Relaxed structures: P213 CoSi(100) on Pna21 ZnCl2(010)

2 cells of CoSi(100) on 1 of ZnCl2(010), with [01-1] along [001]; the film is strained by +2.9% and −2.1% in the plane and +0.0% along its normal. The learned potential PET-MAD placed the film on the substrate, for up to three pairs of terminations. DFT then relaxed up to 6 Å on each side of the interface, with the rest of the substrate held and the rest of the film rigid, and the same atoms of each slab alone.

The interface (20 Cl, 24 Co, 24 Si and 10 Zn atoms), relaxed in r2SCAN+rVV10:
78
Lattice="6.0558 0 0 0 6.3673 0 0 0 44.8" pbc="T T F"
Cl 0.786 3.21 6.828
Cl 3.706 5.823 7.351
Zn 2.578 3.917 7.668
Cl 3.825 2.721 9.136
Cl 0.764 0.401 9.211
Zn 3.042 0.617 9.205
Zn 0.004 5.832 11.132
Cl 3.786 5.943 11.097
Cl 0.75 3.685 11.155
Cl 0.754 0.51 13.007
Zn 6.044 2.644 13.028
Cl 3.771 2.719 13.014
Cl 0.743 3.648 14.92
Zn 3.016 3.723 14.907
Cl 3.781 5.857 14.927
Cl 0.743 0.464 16.78
Zn 3.016 0.539 16.793
Cl 3.781 2.673 16.773
Cl 0.754 3.694 18.692
Zn 6.044 5.828 18.672
Cl 3.771 5.903 18.685
Cl 0.725 0.514 20.539
Cl 3.746 2.79 20.514
Zn 6.016 2.646 20.551
Zn 2.948 3.902 22.323
Cl 0.706 3.659 22.438
Cl 3.746 5.957 22.664
Cl 0.663 0.295 24.063
Cl 3.818 2.705 24.105
Zn 2.871 0.506 24.666
Co 0.315 0.137 26.313
Co 3.33 3.271 26.314
Si 1.251 2.297 26.448
Si 4.319 5.428 26.354
Si 1.877 4.926 27.05
Co 2.817 0.698 27.149
Si 4.921 1.773 27.095
Co 5.835 3.918 27.223
Co 4.928 6.183 28.45
Si 0.963 0.746 28.494
Co 1.904 2.999 28.495
Si 3.974 3.938 28.49
Si 3.433 1.351 29.323
Si 0.406 4.538 29.332
Co 5.579 2.353 29.362
Co 2.56 5.55 29.351
Co 0.419 0.095 30.63
Co 3.446 3.282 30.635
Si 1.355 2.339 30.699
Si 4.384 5.522 30.693
Co 2.796 0.748 31.546
Si 4.954 1.749 31.509
Co 5.824 3.932 31.546
Si 1.926 4.932 31.509
Co 1.912 3.021 32.818
Co 4.94 6.205 32.818
Si 0.976 0.762 32.878
Si 4.003 3.945 32.878
Si 3.433 1.349 33.686
Co 5.588 2.352 33.722
Si 0.405 4.532 33.686
Co 2.56 5.535 33.722
Co 0.425 0.069 34.969
Co 3.453 3.253 34.969
Si 1.353 2.328 35.058
Si 4.381 5.511 35.058
Co 2.802 0.756 35.852
Si 4.959 1.747 35.871
Co 5.83 3.94 35.852
Si 1.931 4.931 35.871
Co 1.947 2.994 37.129
Co 4.975 6.178 37.129
Si 1.004 0.766 37.375
Si 4.032 3.95 37.375
Co 5.561 2.376 37.939
Co 2.534 5.559 37.939
Si 3.487 1.364 38.006
Si 0.459 4.548 38.006

The strained slab of P213 CoSi(100) alone (24 Co and 24 Si atoms), relaxed in r2SCAN+rVV10:
48
Lattice="6.0558 0 0 0 6.3673 0 0 0 25.6" pbc="T T F"
Co 0.321 0.109 7.028
Si 1.279 2.239 6.977
Co 3.349 3.293 7.028
Si 4.307 5.423 6.977
Si 4.915 1.763 7.638
Si 1.887 4.946 7.638
Co 2.805 0.723 7.805
Co 5.833 3.907 7.805
Si 0.935 0.77 9.117
Co 1.861 3 9.09
Si 3.963 3.953 9.116
Co 4.889 6.184 9.09
Si 3.409 1.366 9.926
Si 0.381 4.55 9.926
Co 5.558 2.37 9.97
Co 2.53 5.554 9.97
Co 0.395 0.101 11.248
Co 3.423 3.285 11.248
Si 1.332 2.344 11.306
Si 4.36 5.527 11.306
Si 4.929 1.753 12.118
Si 1.901 4.937 12.118
Co 2.771 0.753 12.156
Co 5.799 3.937 12.156
Co 1.887 3.026 13.428
Co 4.915 6.209 13.428
Si 0.951 0.766 13.488
Si 3.979 3.95 13.488
Si 3.408 1.353 14.296
Co 5.563 2.356 14.332
Si 0.38 4.537 14.296
Co 2.535 5.54 14.332
Co 0.4 0.074 15.579
Co 3.428 3.257 15.579
Si 1.328 2.332 15.668
Si 4.356 5.516 15.668
Co 2.777 0.76 16.462
Si 4.934 1.751 16.481
Co 5.805 3.944 16.462
Si 1.906 4.935 16.481
Co 1.923 2.999 17.738
Co 4.95 6.183 17.738
Si 0.979 0.771 17.985
Si 4.007 3.954 17.985
Co 5.537 2.38 18.549
Co 2.509 5.564 18.549
Si 3.462 1.369 18.616
Si 0.434 4.553 18.616

The interface (20 Cl, 24 Co, 24 Si and 10 Zn atoms), relaxed in r2SCAN+rVV10:
78
Lattice="6.0558 0 0 0 6.3673 0 0 0 44.8" pbc="T T F"
Cl 3.925 2.832 6.923
Cl 0.866 0.463 7.163
Zn 2.947 1.141 7.691
Zn 0.008 5.844 9.025
Cl 3.795 5.902 9.03
Cl 0.779 3.71 9.122
Cl 0.765 0.525 10.914
Zn 0.001 2.659 10.977
Cl 3.779 2.723 10.973
Cl 0.743 3.648 12.881
Zn 3.016 3.723 12.868
Cl 3.781 5.857 12.888
Cl 0.743 0.464 14.741
Cl 3.781 2.673 14.734
Zn 3.016 0.539 14.754
Zn 6.044 5.828 16.633
Cl 3.771 5.903 16.646
Cl 0.754 3.694 16.654
Cl 0.754 0.51 18.499
Zn 6.044 2.644 18.52
Cl 3.771 2.719 18.506
Cl 0.732 3.615 20.425
Zn 3.004 3.733 20.387
Cl 3.741 5.872 20.374
Zn 2.929 0.568 22.21
Cl 3.773 2.652 22.234
Cl 0.752 0.21 22.565
Cl 0.721 3.272 23.98
Cl 3.901 5.819 23.983
Zn 0.293 5.417 24.577
Co 0.355 2.867 26.209
Co 3.401 6 26.22
Si 1.342 0.717 26.263
Si 4.337 3.837 26.356
Si 4.969 1.206 26.952
Si 1.954 4.353 27.001
Co 2.871 2.21 27.128
Co 5.905 5.436 27.053
Si 1.008 2.196 28.395
Co 4.996 3.133 28.399
Si 4.054 5.386 28.401
Co 1.961 6.316 28.35
Si 3.496 1.593 29.237
Si 0.467 4.781 29.225
Co 5.649 0.582 29.257
Co 2.614 3.779 29.264
Co 0.481 2.85 30.539
Co 3.507 6.037 30.535
Si 1.418 0.609 30.597
Si 4.445 3.792 30.603
Si 5.016 1.199 31.413
Si 1.988 4.383 31.413
Co 2.858 2.199 31.45
Co 5.886 5.383 31.45
Co 5.002 3.11 32.722
Co 1.974 6.294 32.722
Si 1.037 2.186 32.782
Si 4.065 5.37 32.782
Co 5.65 0.596 33.626
Si 3.494 1.599 33.59
Co 2.622 3.78 33.626
Si 0.466 4.783 33.59
Co 0.487 2.879 34.874
Co 3.515 6.062 34.874
Si 1.415 0.62 34.962
Si 4.442 3.804 34.962
Si 5.021 1.201 35.775
Co 2.864 2.192 35.756
Si 1.993 4.384 35.775
Co 5.891 5.375 35.756
Co 5.037 3.137 37.033
Co 2.009 6.321 37.033
Si 1.066 2.181 37.279
Si 4.094 5.365 37.279
Co 5.623 0.572 37.843
Co 2.595 3.756 37.843
Si 3.549 1.583 37.91
Si 0.521 4.767 37.91
